Relaxed crystal structures

Na5PbSb (P4/mmm), relaxed in r2SCAN:
{"group": "P4/mmm", "cell": {"a": 4.893, "c": 8.707}, "sites": [["Sb", "1a", 0, 0, 0], ["Pb", "1d", 0.5, 0.5, 0.5], ["Na", "1c", 0.5, 0.5, 0], ["Na", "4i", 0, 0.5, 0.2531]]}

Na5PbSb (R3m), relaxed in r2SCAN:
{"group": "R3m", "cell": {"a": 5.37, "c": 23.041}, "sites": [["Pb", "3a", 0, 0, 0], ["Sb", "3a", 0, 0, 0.1456], ["Na", "3a", 0, 0, 0.2872], ["Na", "3a", 0, 0, 0.4281], ["Na", "3a", 0, 0, 0.5724], ["Na", "3a", 0, 0, 0.712], ["Na", "3a", 0, 0, 0.8544]]}

Na5PbSb (Cm), relaxed in r2SCAN:
{"group": "Cm", "cell": {"a": 10.088, "b": 5.053, "c": 7.735, "beta": 102.91}, "sites": [["Na", "2a", 0, 0, 0], ["Na", "2a", 0.1207, 0, 0.4311], ["Na", "2a", 0.2612, 0, 0.8633], ["Na", "2a", 0.4228, 0, 0.2812], ["Na", "2a", 0.833, 0, 0.5887], ["Pb", "2a", 0.713, 0, 0.1422], ["Sb", "2a", 0.5405, 0, 0.7164]]}

NaAu2Sb (Fm-3m), relaxed in r2SCAN:
{"group": "Fm-3m", "cell": {"a": 6.874}, "sites": [["Sb", "4a", 0, 0, 0], ["Na", "4b", 0.5, 0.5, 0.5], ["Au", "8c", 0.25, 0.25, 0.25]]}

Na5SnSb (R3m), relaxed in r2SCAN:
{"group": "R3m", "cell": {"a": 5.357, "c": 22.53}, "sites": [["Sn", "3a", 0, 0, 0], ["Sb", "3a", 0, 0, 0.1422], ["Na", "3a", 0, 0, 0.287], ["Na", "3a", 0, 0, 0.4265], ["Na", "3a", 0, 0, 0.5752], ["Na", "3a", 0, 0, 0.7124], ["Na", "3a", 0, 0, 0.8561]]}

RbNa4PbSb (R3m), relaxed in r2SCAN:
{"group": "R3m", "cell": {"a": 5.446, "c": 26.633}, "sites": [["Pb", "3a", 0, 0, 0], ["Sb", "3a", 0, 0, 0.1261], ["Na", "3a", 0, 0, 0.2978], ["Na", "3a", 0, 0, 0.4162], ["Rb", "3a", 0, 0, 0.5548], ["Na", "3a", 0, 0, 0.6923], ["Na", "3a", 0, 0, 0.8131]]}

CsNa4PbSb (R3m), relaxed in r2SCAN:
{"group": "R3m", "cell": {"a": 5.464, "c": 28.742}, "sites": [["Pb", "3a", 0, 0, 0], ["Sb", "3a", 0, 0, 0.1157], ["Na", "3a", 0, 0, 0.3028], ["Na", "3a", 0, 0, 0.4123], ["Cs", "3a", 0, 0, 0.5481], ["Na", "3a", 0, 0, 0.6848], ["Na", "3a", 0, 0, 0.7973]]}

RbNa4SnSb (R3m), relaxed in r2SCAN:
{"group": "R3m", "cell": {"a": 5.42, "c": 26.037}, "sites": [["Sn", "3a", 0, 0, 0], ["Sb", "3a", 0, 0, 0.1251], ["Na", "3a", 0, 0, 0.2968], ["Na", "3a", 0, 0, 0.4149], ["Rb", "3a", 0, 0, 0.5564], ["Na", "3a", 0, 0, 0.6925], ["Na", "3a", 0, 0, 0.8154]]}

Na4AuPbSb (R3m), relaxed in r2SCAN:
{"group": "R3m", "cell": {"a": 5.176, "c": 24.002}, "sites": [["Pb", "3a", 0, 0, 0], ["Sb", "3a", 0, 0, 0.1324], ["Na", "3a", 0, 0, 0.2756], ["Na", "3a", 0, 0, 0.4902], ["Au", "3a", 0, 0, 0.6269], ["Na", "3a", 0, 0, 0.7429], ["Na", "3a", 0, 0, 0.8719]]}

Na4AuPbSb (R3m), relaxed in PBE:
{"group": "R3m", "cell": {"a": 5.214, "c": 24.277}, "sites": [["Na", "3a", 0, 0, 0], ["Na", "3a", 0, 0, 0.1303], ["Na", "3a", 0, 0, 0.2636], ["Na", "3a", 0, 0, 0.5197], ["Au", "3a", 0, 0, 0.3901], ["Pb", "3a", 0, 0, 0.7322], ["Sb", "3a", 0, 0, 0.8682]]}

Na4HgTlSb (R3m), relaxed in PBE:
{"group": "R3m", "cell": {"a": 5.33, "c": 24.951}, "sites": [["Na", "3a", 0, 0, 0], ["Na", "3a", 0, 0, 0.134], ["Na", "3a", 0, 0, 0.2627], ["Na", "3a", 0, 0, 0.5313], ["Hg", "3a", 0, 0, 0.3933], ["Tl", "3a", 0, 0, 0.7352], ["Sb", "3a", 0, 0, 0.8716]]}

Na4HgTlSb (R3m), relaxed in r2SCAN:
{"group": "R3m", "cell": {"a": 5.253, "c": 24.493}, "sites": [["Na", "3a", 0, 0, 0], ["Na", "3a", 0, 0, 0.1318], ["Na", "3a", 0, 0, 0.2616], ["Na", "3a", 0, 0, 0.5289], ["Hg", "3a", 0, 0, 0.3919], ["Tl", "3a", 0, 0, 0.7321], ["Sb", "3a", 0, 0, 0.8705]]}

Na5SnSb (R3m), relaxed in PBE:
{"group": "R3m", "cell": {"a": 5.395, "c": 23.046}, "sites": [["Sn", "3a", 0, 0, 0], ["Sb", "3a", 0, 0, 0.1424], ["Na", "3a", 0, 0, 0.2873], ["Na", "3a", 0, 0, 0.4282], ["Na", "3a", 0, 0, 0.5744], ["Na", "3a", 0, 0, 0.7118], ["Na", "3a", 0, 0, 0.8549]]}
